Relaxed structures from a DFT study of Si on N's site in AlN (P63mc)

They can include metastable forms and reference structures, such as a clean host or a free molecule. Learned potentials proposed many of the starting structures, and made any amorphous part.

A periodic cell (Al150N149Si, charge +1, net moment 2 μB), relaxed in DD-r2SCAN (23.6% exact exchange):
300
Lattice="15.468 0 0 -7.734 13.3956 0 0 0 14.8518" pbc="T T T"
Al -0.003 1.784 0
Al 9.283 1.784 0
Al 12.374 1.788 0
Al -1.551 4.463 0.001
Al 10.83 4.463 0.001
Al -3.094 7.145 -0.001
Al -4.639 9.823 0
Al -1.55 9.823 0
Al 3.092 12.509 0.001
Al 6.187 12.509 0.001
N 4.64 4.375 1.77
Al 4.64 6.227 1.775
N 3.046 7.176 1.802
N 6.234 7.176 1.803
N 0.001 1.789 1.892
N 3.09 1.767 1.881
N 6.19 1.767 1.881
N 9.279 1.789 1.892
N 12.374 1.789 1.89
N -1.545 4.465 1.892
N 1.558 4.47 1.891
N 7.722 4.47 1.891
N 10.825 4.465 1.892
N -3.094 7.145 1.889
N -0.003 7.145 1.891
N 9.283 7.145 1.891
N -4.64 9.821 1.891
N -1.549 9.821 1.891
N 1.541 9.831 1.885
N 4.64 9.822 1.891
N 7.738 9.831 1.885
N -6.186 12.499 1.885
N -3.094 12.494 1.888
N -0.003 12.499 1.884
N 3.093 12.506 1.892
N 6.186 12.506 1.892
Al 1.541 0.884 2.47
Al 4.64 0.881 2.469
Al 7.738 0.884 2.47
Al 10.828 0.898 2.475
Al 13.919 0.898 2.475
Al 3.093 3.549 2.465
Al 6.187 3.549 2.465
Al 0.002 3.574 2.477
Al 9.277 3.574 2.477
Al 12.374 3.573 2.475
Al -1.551 6.25 2.471
Al 1.545 6.256 2.469
Al 7.735 6.256 2.469
Al 10.831 6.25 2.471
Al -3.094 8.929 2.473
Al -0.003 8.934 2.472
Al 3.087 8.944 2.47
Al 6.193 8.944 2.47
Al 9.282 8.934 2.472
Al -4.642 11.607 2.472
Al -1.547 11.607 2.472
Al 1.544 11.618 2.47
Al 4.64 11.617 2.477
Al 7.735 11.618 2.47
Si 4.639 6.214 4.187
N 1.526 0.869 4.36
N 4.64 0.871 4.369
N 7.754 0.869 4.36
N 10.829 0.905 4.365
N 13.918 0.905 4.365
N 3.047 3.468 4.361
N 6.234 3.467 4.361
N 0.005 3.581 4.369
N 9.275 3.581 4.369
N 12.374 3.576 4.366
N -1.56 6.249 4.363
N 10.84 6.249 4.363
N 1.515 6.271 4.372
N 7.765 6.271 4.372
N -3.094 8.928 4.366
N -0.006 8.938 4.371
N 9.286 8.937 4.371
N 3.041 9.04 4.364
N 6.238 9.038 4.364
N -4.642 11.605 4.366
N -1.546 11.605 4.366
N 1.537 11.644 4.361
N 4.64 11.629 4.369
N 7.742 11.644 4.361
Al -0.002 1.789 4.948
Al 9.282 1.789 4.948
Al 12.374 1.793 4.95
Al -1.548 4.464 4.949
Al 10.828 4.464 4.949
Al 3.092 12.519 4.949
Al 6.188 12.519 4.949
Al 3.063 1.712 4.956
Al 6.217 1.711 4.957
Al 4.641 4.128 5.034
Al 1.559 4.462 4.958
Al 7.721 4.462 4.958
Al -3.094 7.145 4.952
Al -0.047 7.151 4.955
Al 9.327 7.151 4.955
Al -4.632 9.825 4.953
Al -1.556 9.825 4.953
Al 1.503 9.894 4.958
Al 4.64 9.851 4.959
Al 7.777 9.894 4.958
Al -6.185 12.502 4.954
Al -3.094 12.484 4.952
Al -0.004 12.502 4.954
Al 2.855 7.36 5.076
Al 6.426 7.359 5.076
N 0.002 1.787 6.84
N 3.09 1.772 6.849
N 6.189 1.772 6.849
N 9.278 1.787 6.84
N 12.374 1.79 6.841
N -1.547 4.468 6.841
N 10.827 4.468 6.841
N -3.094 7.146 6.842
N -0.004 7.146 6.846
N 9.284 7.146 6.846
N -4.639 9.822 6.842
N -1.549 9.823 6.843
N -6.185 12.501 6.844
N -3.094 12.495 6.842
N -0.003 12.501 6.844
N 3.09 12.508 6.841
N 6.189 12.508 6.841
N 4.64 4.418 6.889
N 1.553 4.469 6.852
N 7.726 4.468 6.852
N 3.062 7.175 6.906
N 6.217 7.175 6.906
N 1.541 9.834 6.851
N 4.64 9.829 6.855
N 7.738 9.834 6.851
Al 1.539 0.887 7.433
Al 4.64 0.88 7.432
Al 7.74 0.887 7.433
Al 10.828 0.899 7.426
Al 13.92 0.899 7.426
Al -0.005 3.571 7.424
Al 9.284 3.571 7.424
Al 12.374 3.574 7.426
Al -1.554 6.25 7.43
Al 4.64 6.247 7.408
Al 10.833 6.25 7.43
Al -3.094 8.93 7.43
Al -0.006 8.935 7.433
Al 9.285 8.935 7.433
Al -4.641 11.607 7.43
Al -1.548 11.607 7.43
Al 1.545 11.622 7.435
Al 4.64 11.626 7.427
Al 7.735 11.622 7.435
Al 3.076 3.55 7.462
Al 6.204 3.55 7.462
Al 1.524 6.244 7.463
Al 7.755 6.244 7.464
Al 3.09 8.969 7.476
Al 6.19 8.969 7.476
N 1.542 0.891 9.319
N 4.64 0.887 9.318
N 7.737 0.891 9.319
N 10.828 0.896 9.316
N 13.92 0.896 9.316
N -0.004 3.571 9.313
N 3.089 3.567 9.343
N 6.19 3.567 9.343
N 9.284 3.571 9.313
N 12.374 3.574 9.316
N 4.64 6.25 9.314
N -1.549 6.251 9.318
N 1.542 6.251 9.344
N 7.737 6.251 9.344
N 10.828 6.251 9.318
N -3.094 8.93 9.318
N -0.002 8.932 9.32
N 9.281 8.932 9.32
N -4.642 11.608 9.319
N -1.547 11.608 9.319
N 1.547 11.614 9.321
N 4.64 11.618 9.317
N 7.732 11.614 9.321
N 3.093 8.939 9.351
N 6.187 8.939 9.351
Al -0.003 1.786 9.902
Al 3.092 1.772 9.904
Al 6.188 1.772 9.904
Al 9.283 1.786 9.902
Al 12.374 1.789 9.901
Al -1.55 4.465 9.902
Al 1.535 4.459 9.908
Al 4.64 4.466 9.911
Al 7.745 4.459 9.908
Al 10.829 4.465 9.902
Al -3.094 7.145 9.904
Al -0.011 7.149 9.907
Al 3.096 7.143 9.913
Al 6.183 7.143 9.913
Al 9.29 7.149 9.907
Al -4.638 9.824 9.904
Al -1.55 9.824 9.904
Al 1.535 9.832 9.91
Al 4.64 9.842 9.916
Al 7.744 9.832 9.91
Al -6.187 12.502 9.904
Al -3.094 12.497 9.904
Al -0.002 12.502 9.904
Al 3.093 12.509 9.904
Al 6.187 12.509 9.904
N -0.002 1.786 11.792
N 3.092 1.773 11.787
N 6.187 1.773 11.787
N 9.281 1.786 11.792
N 12.374 1.788 11.792
N -1.549 4.466 11.792
N 1.536 4.46 11.788
N 4.64 4.469 11.821
N 7.744 4.46 11.788
N 10.828 4.466 11.792
N -3.094 7.145 11.793
N -0.009 7.149 11.791
N 3.099 7.141 11.822
N 6.18 7.141 11.822
N 9.288 7.149 11.791
N -4.639 9.823 11.793
N -1.549 9.823 11.793
N 1.537 9.829 11.793
N 4.64 9.837 11.795
N 7.742 9.829 11.793
N -6.187 12.501 11.792
N -3.094 12.497 11.792
N -0.002 12.501 11.792
N 3.093 12.506 11.793
N 6.187 12.506 11.793
Al 1.542 0.888 12.375
Al 4.64 0.884 12.374
Al 7.738 0.888 12.375
Al 10.828 0.896 12.378
Al 13.919 0.896 12.378
Al -0.009 3.568 12.379
Al 3.074 3.555 12.351
Al 6.205 3.555 12.351
Al 9.288 3.568 12.379
Al 12.374 3.572 12.377
Al 1.527 6.243 12.357
Al 4.64 6.249 12.404
Al 7.753 6.243 12.357
Al -1.552 6.25 12.377
Al 10.832 6.25 12.377
Al -3.094 8.93 12.378
Al -0.006 8.933 12.378
Al 9.286 8.933 12.378
Al 3.089 8.952 12.358
Al 6.19 8.952 12.358
Al -4.641 11.608 12.376
Al -1.548 11.608 12.376
Al 1.545 11.616 12.377
Al 4.64 11.622 12.382
Al 7.734 11.616 12.377
N 3.064 3.545 14.231
N 6.216 3.545 14.231
N 1.518 6.24 14.241
N 7.762 6.24 14.241
N 3.088 8.961 14.241
N 6.191 8.961 14.241
N 1.538 0.886 14.263
N 4.64 0.888 14.263
N 7.741 0.886 14.263
N 10.828 0.896 14.268
N 13.919 0.896 14.268
N -0.006 3.57 14.269
N 9.285 3.57 14.269
N 12.374 3.572 14.268
N -1.553 6.249 14.267
N 10.832 6.249 14.267
N -3.094 8.929 14.268
N -0.001 8.93 14.268
N 9.281 8.93 14.268
N -4.641 11.607 14.266
N -1.547 11.607 14.266
N 1.547 11.617 14.265
N 4.64 11.618 14.271
N 7.733 11.617 14.265
N 4.64 6.246 14.387
Al 3.084 1.764 14.844
Al 6.195 1.764 14.844
Al 4.64 4.352 14.75
Al 1.539 4.458 14.845
Al 7.74 4.458 14.845
Al 3.009 7.193 14.766
Al 6.27 7.193 14.766
Al 1.536 9.839 14.848
Al 4.64 9.836 14.846
Al 7.744 9.839 14.848
Al -6.187 12.5 14.849
Al -0.002 12.5 14.849
Al -0.017 7.145 14.85
Al 9.297 7.145 14.85
Al -3.094 12.496 14.85

A periodic cell (Al150N149Si, net moment 1 μB), relaxed in DD-r2SCAN (23.6% exact exchange):
300
Lattice="15.468 0 0 -7.734 13.3956 0 0 0 14.8518" pbc="T T T"
Al -0.002 1.787 0.002
Al 3.091 1.785 0.003
Al 12.374 1.786 0.003
Al -1.547 4.465 0.003
Al 1.545 4.464 0.004
Al 0.001 7.145 0.001
Al 3.091 7.141 -0.001
Al -1.545 9.823 0
Al 1.548 9.822 0.002
Al 4.641 9.827 -0.001
Al -6.188 12.505 0.003
Al 0.001 12.5 0
Al 3.094 12.501 0.001
Al 6.187 12.505 0.004
N 7.733 4.374 1.742
N 9.359 7.191 1.742
N 6.151 7.166 1.786
N -0.003 1.788 1.892
N 3.092 1.787 1.893
N 6.182 1.771 1.88
N 9.283 1.775 1.885
N 12.372 1.79 1.894
N -1.552 4.465 1.894
N 1.546 4.464 1.894
N 4.649 4.469 1.89
N 10.812 4.474 1.89
N -3.083 7.147 1.886
N 0.003 7.145 1.889
N 3.094 7.142 1.891
N -4.63 9.835 1.88
N -1.542 9.824 1.89
N 1.549 9.822 1.892
N 4.642 9.824 1.89
N 7.735 9.815 1.89
N -6.189 12.504 1.893
N -3.091 12.501 1.885
N 0.002 12.497 1.89
N 3.094 12.499 1.889
N 6.188 12.504 1.894
Al 7.773 6.229 2.018
Al 1.543 0.895 2.476
Al 4.637 0.888 2.47
Al 7.732 0.888 2.469
Al 10.828 0.889 2.471
Al 13.919 0.896 2.476
Al -0.004 3.573 2.476
Al 3.098 3.575 2.478
Al 6.197 3.562 2.461
Al 9.261 3.568 2.464
Al 12.362 3.579 2.477
Al -1.544 6.252 2.471
Al 1.547 6.25 2.471
Al 4.656 6.258 2.472
Al 10.82 6.27 2.463
Al -3.091 8.934 2.469
Al 0.002 8.93 2.473
Al 3.096 8.929 2.473
Al 6.189 8.914 2.472
Al 9.294 8.928 2.461
Al -4.638 11.615 2.47
Al -1.547 11.609 2.472
Al 1.548 11.607 2.473
Al 4.641 11.61 2.471
Al 7.733 11.605 2.478
Si 7.751 6.237 4.267
N 1.537 0.899 4.366
N 4.614 0.865 4.36
N 7.73 0.873 4.369
N 10.838 0.878 4.362
N 13.917 0.901 4.367
N 6.117 3.452 4.359
N 9.286 3.505 4.369
N -0.008 3.572 4.367
N 3.087 3.575 4.371
N 12.357 3.582 4.37
N 1.525 6.247 4.363
N -1.53 6.25 4.362
N 4.577 6.265 4.376
N 10.882 6.28 4.369
N -3.08 8.943 4.369
N 0.002 8.93 4.367
N 3.084 8.936 4.372
N 6.142 8.984 4.376
N 9.348 9.051 4.359
N -4.63 11.646 4.36
N -1.546 11.608 4.366
N 1.548 11.607 4.367
N 4.632 11.632 4.363
N 7.728 11.616 4.371
Al -0.006 1.79 4.95
Al 3.087 1.785 4.947
Al 12.37 1.792 4.947
Al -1.555 4.466 4.947
Al 1.539 4.463 4.949
Al -6.19 12.51 4.947
Al 6.185 12.511 4.949
Al 6.15 1.709 4.956
Al 9.297 1.736 4.953
Al 4.644 4.462 4.955
Al 10.799 4.48 4.954
Al -0.002 7.146 4.952
Al 3.039 7.148 4.956
Al -3.045 7.154 4.953
Al -1.535 9.828 4.952
Al 1.541 9.826 4.953
Al 7.737 9.824 4.955
Al -4.594 9.894 4.956
Al 4.608 9.871 4.956
Al -3.092 12.501 4.953
Al 0.001 12.489 4.952
Al 3.091 12.503 4.952
Al 7.669 4.16 5.07
Al 5.945 7.289 5.127
Al 9.507 7.355 5.069
N -0.004 1.788 6.842
N 3.09 1.784 6.84
N 9.283 1.77 6.847
N 12.37 1.787 6.84
N -1.55 4.468 6.84
N 1.541 4.466 6.842
N -3.08 7.149 6.846
N -0.002 7.147 6.842
N 3.077 7.146 6.85
N -1.542 9.826 6.843
N 1.544 9.824 6.844
N -6.187 12.506 6.84
N -3.091 12.501 6.845
N 0 12.496 6.843
N 3.09 12.502 6.843
N 6.183 12.507 6.842
N 6.177 1.766 6.85
N 7.724 4.389 6.929
N 4.639 4.465 6.855
N 10.818 4.47 6.851
N 9.339 7.19 6.927
N -4.629 9.841 6.85
N 4.63 9.837 6.85
N 7.732 9.825 6.855
N 6.117 7.185 6.961
Al 7.732 6.251 7.35
Al 1.542 0.896 7.425
Al 4.63 0.885 7.434
Al 7.732 0.884 7.431
Al 10.831 0.887 7.43
Al 13.918 0.897 7.426
Al -0.005 3.573 7.426
Al 3.084 3.568 7.424
Al 12.373 3.573 7.42
Al 1.535 6.249 7.433
Al -1.541 6.251 7.43
Al -3.087 8.936 7.43
Al 0 8.931 7.43
Al 3.088 8.933 7.433
Al -4.639 11.622 7.434
Al -1.546 11.609 7.43
Al 1.546 11.608 7.43
Al 4.636 11.621 7.433
Al 7.732 11.62 7.424
Al 6.158 3.543 7.474
Al 9.296 3.548 7.463
Al 4.6 6.239 7.48
Al 10.855 6.249 7.462
Al 6.177 8.972 7.481
Al 9.29 8.97 7.474
N 1.543 0.895 9.316
N 4.633 0.89 9.321
N 7.732 0.888 9.318
N 10.83 0.89 9.318
N 13.92 0.895 9.316
N -0.003 3.572 9.316
N 3.083 3.568 9.314
N 6.17 3.56 9.349
N 9.291 3.561 9.341
N 12.379 3.569 9.311
N 1.541 6.25 9.321
N 10.841 6.247 9.341
N -1.543 6.25 9.318
N 7.734 6.25 9.287
N -3.09 8.934 9.318
N 0 8.93 9.32
N 3.091 8.932 9.322
N 9.282 8.95 9.349
N -4.641 11.617 9.321
N -1.548 11.609 9.32
N 1.547 11.609 9.32
N 4.639 11.615 9.321
N 7.732 11.621 9.314
N 4.621 6.243 9.353
N 6.184 8.951 9.354
Al -0.003 1.787 9.902
Al 3.088 1.785 9.904
Al 6.183 1.771 9.908
Al 9.282 1.773 9.905
Al 12.375 1.786 9.902
Al -1.547 4.464 9.902
Al 1.541 4.464 9.904
Al 4.623 4.456 9.914
Al 7.733 4.468 9.884
Al 10.839 4.458 9.904
Al -3.083 7.149 9.905
Al -0.001 7.145 9.906
Al 3.08 7.149 9.914
Al 6.19 7.142 9.885
Al 9.277 7.143 9.884
Al -4.63 9.834 9.908
Al -1.544 9.825 9.905
Al 1.544 9.824 9.906
Al 4.629 9.833 9.914
Al 7.733 9.843 9.914
Al -6.189 12.508 9.904
Al -3.094 12.502 9.906
Al 0 12.499 9.905
Al 3.092 12.503 9.907
Al 6.186 12.508 9.904
N -0.002 1.787 11.793
N 3.09 1.785 11.794
N 6.186 1.771 11.789
N 9.281 1.771 11.787
N 12.374 1.785 11.793
N -1.546 4.465 11.792
N 1.544 4.465 11.794
N 4.626 4.458 11.789
N 7.733 4.464 11.787
N 10.839 4.458 11.78
N 0.001 7.145 11.795
N 3.083 7.15 11.795
N 6.188 7.144 11.789
N 9.281 7.145 11.787
N -3.081 7.151 11.786
N -4.628 9.832 11.789
N -1.543 9.825 11.793
N 1.545 9.824 11.795
N 4.63 9.83 11.795
N 7.733 9.839 11.789
N -6.188 12.506 11.794
N -3.093 12.502 11.794
N 0.001 12.498 11.793
N 3.093 12.501 11.795
N 6.186 12.505 11.794
Al 6.174 3.561 12.345
Al 9.293 3.561 12.343
Al 10.843 6.245 12.343
Al 9.284 8.947 12.345
Al 1.544 0.894 12.38
Al 4.636 0.89 12.378
Al 7.734 0.887 12.377
Al 10.83 0.89 12.379
Al 13.92 0.894 12.38
Al -0.002 3.572 12.38
Al 3.086 3.569 12.383
Al 12.378 3.57 12.38
Al 4.629 6.247 12.353
Al -1.544 6.251 12.379
Al 1.543 6.25 12.382
Al 7.735 6.25 12.363
Al -3.089 8.933 12.377
Al 0.001 8.931 12.379
Al 3.09 8.932 12.383
Al 6.185 8.942 12.353
Al -4.64 11.614 12.378
Al -1.546 11.609 12.378
Al 1.547 11.608 12.379
Al 4.639 11.613 12.382
Al 7.733 11.617 12.383
N 6.162 3.552 14.222
N 9.306 3.552 14.22
N 4.622 6.242 14.235
N 10.857 6.239 14.22
N 6.186 8.95 14.235
N 9.286 8.962 14.222
N 1.544 0.894 14.27
N 4.634 0.889 14.265
N 7.735 0.89 14.264
N 10.832 0.888 14.267
N 13.921 0.894 14.27
N -0.001 3.572 14.27
N 3.088 3.57 14.272
N 12.377 3.57 14.27
N -1.541 6.25 14.267
N 1.545 6.249 14.27
N 7.739 6.248 14.279
N -3.091 8.931 14.264
N 0.002 8.93 14.269
N 3.094 8.93 14.271
N -4.64 11.617 14.265
N -1.546 11.608 14.267
N 1.547 11.608 14.269
N 4.641 11.612 14.27
N 7.733 11.615 14.272
Al 7.734 4.4 14.746
Al 9.337 7.176 14.746
Al 6.182 1.778 14.844
Al 9.285 1.78 14.846
Al 4.641 4.463 14.842
Al 10.826 4.466 14.839
Al -3.087 7.143 14.846
Al 6.149 7.166 14.772
Al -4.636 9.831 14.844
Al 7.736 9.824 14.842
Al -3.093 12.502 14.85

A periodic cell (Al150N149Si, charge -1), relaxed in DD-r2SCAN (23.6% exact exchange):
300
Lattice="15.468 0 0 -7.734 13.3956 0 0 0 14.8518" pbc="T T T"
Al -0.001 1.786 0.005
Al 3.092 1.787 0.005
Al 12.373 1.787 0.005
Al -1.549 4.465 0.005
Al 1.546 4.465 0.005
Al -0.001 7.145 0.001
Al -1.549 9.823 0.002
Al 1.546 9.823 0.002
Al -6.189 12.502 0.005
Al -3.095 12.503 0.001
Al -0.001 12.503 0.002
Al 3.092 12.503 0
Al 6.187 12.502 0.005
N 7.733 4.396 1.758
N 6.126 7.179 1.758
N 9.339 7.179 1.758
N -0.001 1.786 1.893
N 3.092 1.788 1.895
N 6.184 1.777 1.882
N 9.282 1.777 1.882
N 12.373 1.788 1.895
N -1.55 4.464 1.895
N 1.547 4.464 1.895
N 4.65 4.471 1.889
N 10.816 4.471 1.889
N -3.086 7.147 1.882
N -0.001 7.147 1.887
N 3.084 7.147 1.882
N -4.635 9.83 1.882
N -1.545 9.825 1.89
N 1.543 9.825 1.89
N 4.633 9.83 1.882
N 7.733 9.812 1.889
N -6.19 12.502 1.895
N -3.093 12.501 1.887
N -0.001 12.5 1.89
N 3.09 12.502 1.887
N 6.188 12.502 1.895
Al 7.733 6.251 2.142
Al 1.546 0.893 2.479
Al 4.64 0.891 2.473
Al 7.733 0.893 2.472
Al 10.825 0.892 2.472
Al 13.92 0.893 2.479
Al -0.001 3.572 2.479
Al 3.103 3.579 2.482
Al 6.205 3.575 2.476
Al 9.261 3.575 2.476
Al 12.362 3.579 2.482
Al -1.547 6.253 2.473
Al 1.545 6.253 2.473
Al 4.651 6.266 2.476
Al 10.815 6.266 2.476
Al -3.095 8.931 2.472
Al -0.001 8.93 2.474
Al 3.092 8.931 2.472
Al 6.179 8.913 2.476
Al 9.287 8.913 2.476
Al -4.64 11.61 2.473
Al -1.549 11.61 2.474
Al 1.546 11.61 2.474
Al 4.637 11.61 2.472
Al 7.733 11.597 2.482
N 1.542 0.895 4.369
N 4.62 0.866 4.362
N 7.733 0.867 4.371
N 10.846 0.866 4.362
N 13.923 0.895 4.369
N 6.141 3.458 4.367
N 9.324 3.458 4.367
N -0.001 3.569 4.369
N 3.095 3.574 4.373
N 12.37 3.574 4.373
N -1.515 6.248 4.362
N 1.512 6.248 4.362
N 4.518 6.269 4.367
Si 7.733 6.251 4.365
N 10.947 6.27 4.367
N -3.073 8.943 4.371
N -0.001 8.932 4.368
N 3.07 8.943 4.371
N 6.11 9.026 4.367
N 9.356 9.026 4.367
N -4.628 11.64 4.362
N -1.547 11.609 4.368
N 1.544 11.609 4.368
N 4.625 11.64 4.362
N 7.733 11.606 4.373
Al 3.093 1.787 4.947
Al 12.373 1.787 4.947
Al -1.549 4.465 4.947
Al 1.547 4.465 4.947
Al 4.664 4.479 4.949
Al 10.802 4.479 4.949
Al 7.733 9.795 4.949
Al -6.189 12.502 4.947
Al 6.187 12.502 4.947
Al 6.159 1.72 4.958
Al 9.307 1.72 4.958
Al -0.001 1.786 4.95
Al -0.001 7.147 4.954
Al -3.024 7.154 4.958
Al 3.022 7.154 4.958
Al -1.537 9.83 4.955
Al 1.534 9.83 4.955
Al -4.598 9.88 4.958
Al 4.596 9.88 4.958
Al -3.093 12.501 4.954
Al -0.001 12.49 4.954
Al 3.09 12.501 4.954
Al 7.733 4.183 5.064
Al 5.942 7.285 5.064
Al 9.524 7.285 5.064
N -0.001 1.786 6.843
N 3.091 1.783 6.842
N 12.374 1.783 6.842
N -1.545 4.466 6.842
N 1.542 4.466 6.842
N -0.001 7.149 6.846
N -1.542 9.827 6.847
N 1.539 9.827 6.847
N -6.186 12.505 6.842
N -3.091 12.501 6.846
N -0.001 12.495 6.846
N 3.089 12.501 6.846
N 6.184 12.505 6.842
N 6.176 1.758 6.853
N 9.289 1.758 6.853
N 7.733 4.358 6.946
N 4.64 4.466 6.852
N 10.825 4.466 6.852
N 3.063 7.15 6.853
N -3.066 7.15 6.853
N 6.093 7.198 6.946
N 9.373 7.198 6.946
N -4.622 9.846 6.853
N 4.62 9.846 6.853
N 7.733 9.822 6.852
Al 7.733 6.251 7.254
Al 1.544 0.894 7.425
Al 4.631 0.884 7.434
Al 7.733 0.885 7.432
Al 10.834 0.884 7.434
Al 13.921 0.894 7.425
Al -0.001 3.571 7.425
Al 3.09 3.571 7.419
Al 12.376 3.571 7.419
Al -1.536 6.249 7.434
Al 1.534 6.249 7.434
Al -3.088 8.935 7.432
Al -0.001 8.931 7.432
Al 3.085 8.935 7.432
Al -4.638 11.621 7.434
Al -1.547 11.609 7.432
Al 1.545 11.609 7.432
Al 4.635 11.621 7.434
Al 7.733 11.613 7.419
Al 6.163 3.541 7.464
Al 9.303 3.541 7.464
Al 4.601 6.247 7.464
Al 10.865 6.247 7.464
Al 6.171 8.966 7.464
Al 9.295 8.966 7.464
N 1.544 0.894 9.317
N 4.633 0.888 9.323
N 7.733 0.887 9.322
N 10.833 0.888 9.323
N 13.922 0.894 9.317
N -0.001 3.57 9.317
N 3.082 3.566 9.312
N 6.165 3.556 9.344
N 9.3 3.556 9.344
N 12.384 3.566 9.312
N -1.541 6.248 9.323
N 1.538 6.248 9.323
N 4.615 6.242 9.344
N 10.85 6.242 9.344
N 7.733 6.251 9.252
N -3.09 8.933 9.322
N -0.001 8.93 9.323
N 3.087 8.933 9.322
N 6.182 8.956 9.344
N 9.283 8.956 9.344
N -4.641 11.618 9.323
N -1.548 11.61 9.323
N 1.546 11.61 9.323
N 4.638 11.618 9.323
N 7.733 11.622 9.312
Al -0.001 1.786 9.903
Al 3.089 1.785 9.903
Al 6.183 1.774 9.907
Al 9.282 1.774 9.907
Al 12.377 1.785 9.903
Al -1.545 4.462 9.903
Al 1.543 4.462 9.903
Al 4.624 4.457 9.905
Al 7.733 4.475 9.854
Al 10.841 4.457 9.905
Al -3.083 7.148 9.907
Al -0.001 7.144 9.909
Al 3.081 7.148 9.907
Al 6.194 7.14 9.854
Al 9.271 7.14 9.854
Al -4.633 9.832 9.907
Al -1.546 9.825 9.906
Al 1.543 9.825 9.906
Al 4.63 9.832 9.907
Al 7.733 9.841 9.905
Al -6.19 12.506 9.903
Al -3.095 12.503 9.909
Al -0.001 12.5 9.906
Al 3.092 12.503 9.908
Al 6.187 12.506 9.903
N -0.001 1.786 11.795
N 3.09 1.785 11.794
N 6.185 1.772 11.789
N 9.28 1.772 11.789
N 12.376 1.785 11.794
N -1.546 4.464 11.794
N 1.543 4.464 11.794
N 4.626 4.458 11.783
N 7.733 4.463 11.765
N 10.84 4.458 11.783
N -0.001 7.145 11.796
N 6.184 7.145 11.765
N 9.281 7.145 11.765
N -3.082 7.151 11.789
N 3.08 7.15 11.789
N -4.63 9.831 11.789
N -1.545 9.825 11.795
N 1.542 9.825 11.795
N 4.627 9.831 11.789
N 7.733 9.839 11.783
N -6.189 12.505 11.794
N -3.094 12.502 11.797
N -0.001 12.499 11.795
N 3.091 12.502 11.797
N 6.186 12.505 11.794
Al 6.179 3.567 12.341
Al 9.286 3.567 12.341
Al 4.631 6.248 12.341
Al 10.834 6.248 12.341
Al 7.733 6.251 12.34
Al 6.185 8.939 12.341
Al 9.281 8.939 12.341
Al 1.545 0.893 12.382
Al 4.637 0.892 12.38
Al 7.733 0.889 12.378
Al 10.828 0.892 12.38
Al 13.92 0.893 12.381
Al -0.001 3.572 12.382
Al 3.089 3.57 12.383
Al 12.376 3.57 12.383
Al -1.546 6.25 12.38
Al 1.544 6.25 12.38
Al -3.092 8.932 12.378
Al -0.001 8.931 12.38
Al 3.089 8.932 12.378
Al -4.642 11.612 12.38
Al -1.548 11.609 12.38
Al 1.545 11.609 12.38
Al 4.639 11.612 12.38
Al 7.733 11.613 12.383
N 6.167 3.559 14.221
N 9.298 3.559 14.221
N 4.618 6.242 14.221
N 10.847 6.242 14.221
N 7.733 6.251 14.241
N 6.183 8.953 14.221
N 9.282 8.953 14.221
N 1.545 0.894 14.271
N 4.635 0.891 14.267
N 7.733 0.891 14.264
N 10.83 0.891 14.267
N 13.921 0.894 14.271
N -0.001 3.571 14.271
N 3.089 3.571 14.271
N 12.376 3.571 14.271
N -1.544 6.249 14.267
N 1.542 6.249 14.267
N -3.093 8.932 14.264
N -0.001 8.931 14.268
N 3.091 8.931 14.264
N -4.642 11.614 14.267
N -1.548 11.609 14.268
N 1.545 11.609 14.268
N 4.639 11.614 14.267
N 7.733 11.613 14.271
Al 6.184 1.787 14.846
Al 9.281 1.787 14.846
Al 7.733 4.426 14.763
Al 4.644 4.468 14.842
Al 10.821 4.468 14.842
Al -3.095 7.142 14.847
Al 3.092 7.142 14.846
Al 6.152 7.164 14.763
Al 9.313 7.164 14.763
Al -4.643 9.825 14.847
Al 4.641 9.825 14.846
Al 7.733 9.818 14.842
